Relaxed structures: AuGa2 on BP(001)

The contact is strained to fit the semiconductor's face, in one or more orientations, and the learned potential PET-MAD chose the terminations. DFT then relaxed each cell, with the semiconductor's middle held.

A periodic cell with two interfaces (Au10B36Ga18P40), relaxed in r2SCAN:
104
Lattice="6.4092 0 0 0 6.4092 0 -1.7317 -1.7019 36.0335" pbc="T T T"
B 0 0 0
B 3.205 0 0
B 0 3.205 0
B 3.205 3.205 0
P 0 1.602 1.133
P 3.205 1.602 1.133
P 0 4.807 1.133
P 3.205 4.807 1.133
B 1.602 1.602 2.266
B 4.807 1.602 2.266
B 1.602 4.807 2.266
B 4.807 4.807 2.266
P 1.602 0 3.399
P 4.807 0 3.399
P 1.602 3.205 3.399
P 4.807 3.205 3.399
B 0.016 0.001 4.535
B 3.189 0.001 4.536
B 0.017 3.206 4.536
B 3.188 3.205 4.537
P 0.025 1.603 5.671
P 3.183 1.603 5.673
P 0.022 4.809 5.674
P 3.182 4.809 5.674
B 4.811 1.602 6.739
B 4.806 4.811 6.743
B 1.603 1.603 6.878
B 1.602 4.808 6.88
P 4.805 0.005 7.847
P 4.807 3.205 7.839
P 1.603 0.003 8.053
P 1.603 3.204 8.052
B -0.093 0.004 9.091
B 3.299 -0.004 9.089
B -0.099 3.211 9.083
B 3.306 3.205 9.079
P -0.47 1.608 10.181
P 3.658 1.598 10.186
P -0.478 4.816 10.18
P 3.643 4.806 10.19
Ga 0.308 1.973 12.432
Au 2.91 4.584 12.437
Ga 2.894 1.974 12.486
Ga 0.314 4.562 12.463
Au 1.414 0.108 13.793
Au 4.863 3.104 13.835
Ga 3.106 4.795 15.052
Ga 3.139 1.571 15.215
Ga -0.108 4.85 15.22
Ga -0.09 1.557 15.289
Au 4.661 -0.047 16.591
Au 1.529 3.221 16.568
Ga -0.106 1.613 18.009
Ga 3.111 1.639 18.045
Ga -0.093 4.779 18.024
Ga 3.085 4.759 17.988
Au 1.548 0.031 19.445
Au 4.682 3.167 19.463
Ga -0.082 4.809 20.742
Ga -0.083 1.544 20.819
Ga 3.061 4.809 20.812
Ga 3.102 1.6 20.982
Au 4.796 -0.144 22.2
Au 1.356 3.283 22.239
Ga -0.489 1.812 23.559
Au 3.309 1.813 23.599
Ga -0.5 4.397 23.602
Ga 3.316 4.403 23.558
P 3.076 1.064 25.843
P 3.067 5.186 25.848
P -0.125 1.046 25.854
P -0.134 5.175 25.852
B 1.478 1.407 26.947
B 1.471 4.799 26.94
B 4.672 4.805 26.949
B 4.676 1.4 26.955
P 1.471 3.103 27.981
P 4.678 3.103 27.982
P 1.469 -0.1 28.187
P 4.676 -0.101 28.195
B -0.131 3.105 29.155
B 3.074 3.105 29.154
B -0.13 -0.105 29.294
B 3.071 -0.101 29.291
P -0.13 1.524 30.36
P 3.073 1.525 30.359
P -0.129 4.682 30.363
P 3.074 4.684 30.361
B 1.472 1.518 31.497
B 4.676 1.519 31.496
B 1.473 4.691 31.499
B 4.677 4.69 31.497
P 1.473 -0.1 32.635
P 4.677 -0.1 32.635
P 1.473 3.105 32.635
P 4.677 3.105 32.635
B -0.129 -0.1 33.768
B 3.075 -0.1 33.768
B -0.129 3.105 33.768
B 3.075 3.105 33.768
P -0.129 1.503 34.901
P 3.075 1.503 34.901
P -0.129 4.707 34.901
P 3.075 4.707 34.901

A periodic cell with two interfaces (Au13B60Ga27P66), relaxed in r2SCAN:
166
Lattice="3.2046 6.4092 0 -6.4092 6.4092 0 -1.1683 -1.5365 37.4793" pbc="T T T"
B 0 0 0
B -3.205 3.205 0
B 0 3.205 0
B -3.205 6.409 0
B 0 6.409 0
B -3.205 9.614 0
P 0 1.602 1.133
P -3.205 4.807 1.133
P 0 4.807 1.133
P -3.205 8.011 1.133
P 0 8.011 1.133
P -3.205 11.216 1.133
B -1.602 1.602 2.266
B -4.807 4.807 2.266
B -1.602 4.807 2.266
B 1.602 4.807 2.266
B -4.807 8.011 2.266
B -1.602 8.011 2.266
P -1.602 3.205 3.399
P -4.807 6.409 3.399
P -1.602 6.409 3.399
P 1.602 6.409 3.399
P -4.807 9.614 3.399
P -1.602 9.614 3.399
B -3.198 3.2 4.529
B -0.002 3.204 4.539
B -6.402 6.405 4.529
B -3.207 6.407 4.539
B -0.004 6.409 4.527
B -3.209 9.613 4.527
P 0.003 1.589 5.669
P -3.203 4.794 5.67
P -0.001 4.817 5.669
P -3.207 8.021 5.668
P 0 8.007 5.661
P -3.206 11.211 5.661
B -1.605 1.559 6.792
B -4.813 4.767 6.793
B -1.601 4.812 6.809
B 1.607 4.831 6.796
B -4.805 8.018 6.81
B -1.599 8.035 6.791
P -1.593 3.154 7.881
P -4.801 6.361 7.885
P -1.608 6.467 7.925
P -4.81 9.671 7.931
P 1.595 6.39 7.999
P -1.606 9.593 7.994
B -0.021 3.215 9.032
B -3.225 6.42 9.028
B -3.14 3.17 9.06
B -6.349 6.379 9.067
B -0.052 6.41 9.142
B -3.25 9.614 9.145
P 0.393 1.614 10.085
P -2.804 4.811 10.068
P -0.494 4.767 10.186
P -3.697 7.969 10.192
P 0.112 8.023 10.262
P -3.067 11.228 10.264
Ga -1.222 1.521 11.866
Ga -4.378 4.816 11.866
Ga 2.192 5.45 12.295
Ga -1.04 8.704 12.296
Au -0.123 4.365 12.564
Au -3.314 7.503 12.558
Ga -1.025 6.535 13.83
Ga -4.169 9.716 13.797
Au -2.284 2.083 14.115
Au -5.471 5.248 14.126
Ga -0.544 3.792 14.957
Ga -3.758 6.988 14.972
Ga -0.315 0.801 15.436
Ga -3.546 4.013 15.521
Au -4.938 9.041 16.219
Au -1.78 5.819 16.283
Ga 0.063 7.658 16.437
Ga -3.083 10.848 16.462
Ga 0.2 4.572 17.477
Ga -3.013 7.785 17.537
Au -1.152 -0.025 17.76
Au -4.374 3.168 17.857
Ga 0.616 1.769 18.547
Ga -2.584 5.013 18.678
Ga -2.34 1.97 19.021
Ga -5.551 5.16 19.119
Au -0.611 3.748 19.846
Au -3.803 6.985 19.886
Ga 1.18 5.613 20.137
Ga -1.847 8.621 20.33
Ga -5.143 8.765 21.222
Au -3.176 10.684 21.412
Au -2.803 1.432 21.539
Au -2.567 5.202 21.68
Ga -4.724 6.323 22.496
Ga -1.164 3.241 22.591
Ga -4.213 3.434 22.626
Ga -0.905 0.069 22.718
Ga -0.522 5.927 22.926
Ga 1.349 4.01 23.147
P -4.369 2.796 25.003
P -4.382 6.943 24.976
P -1.152 0.535 25.081
P -1.174 2.816 25.062
P -1.138 6.904 25.066
P -4.408 9.248 25.091
B -2.783 3.178 26.131
B -5.953 6.58 26.136
B -2.778 6.569 26.1
B -2.767 9.593 26.115
B 0.418 3.18 26.184
B 0.445 6.571 26.17
P -5.967 4.877 27.163
P -2.779 4.879 27.157
P 0.436 4.877 27.198
P -2.765 1.675 27.388
P 0.431 1.665 27.395
P -2.771 8.077 27.357
B -4.372 4.876 28.335
B -1.177 4.878 28.34
B 2.046 4.876 28.345
B -1.168 1.67 28.49
B -4.368 8.082 28.476
B -1.172 8.078 28.471
P -1.169 0.042 29.55
P -4.374 3.298 29.539
P -1.167 3.3 29.546
P -4.369 6.452 29.542
P -1.174 6.452 29.541
P -4.366 9.708 29.544
B -2.771 3.292 30.675
B 0.437 3.294 30.676
B -5.973 6.457 30.677
B -2.771 6.457 30.679
B 0.43 6.454 30.676
B -2.768 9.702 30.678
P -2.77 1.669 31.797
P 0.434 1.671 31.798
P -5.973 4.874 31.826
P -2.771 4.874 31.826
P 0.434 4.874 31.825
P -2.77 8.079 31.802
B -1.168 1.668 32.937
B -4.374 8.078 32.938
B -1.166 8.077 32.938
B -4.372 4.873 32.954
B -1.168 4.872 32.953
B 2.036 4.874 32.952
P -1.168 0.066 34.08
P -4.373 3.27 34.08
P -1.168 3.27 34.08
P -4.373 6.475 34.08
P -1.168 6.475 34.08
P -4.373 9.68 34.08
B -2.771 3.27 35.213
B 0.434 3.27 35.213
B -5.975 6.475 35.213
B -2.771 6.475 35.213
B 0.434 6.475 35.213
B -2.771 9.68 35.213
P -2.771 1.668 36.346
P 0.434 1.668 36.346
P -5.975 4.873 36.346
P -2.771 4.873 36.346
P 0.434 4.873 36.346
P -2.771 8.077 36.346
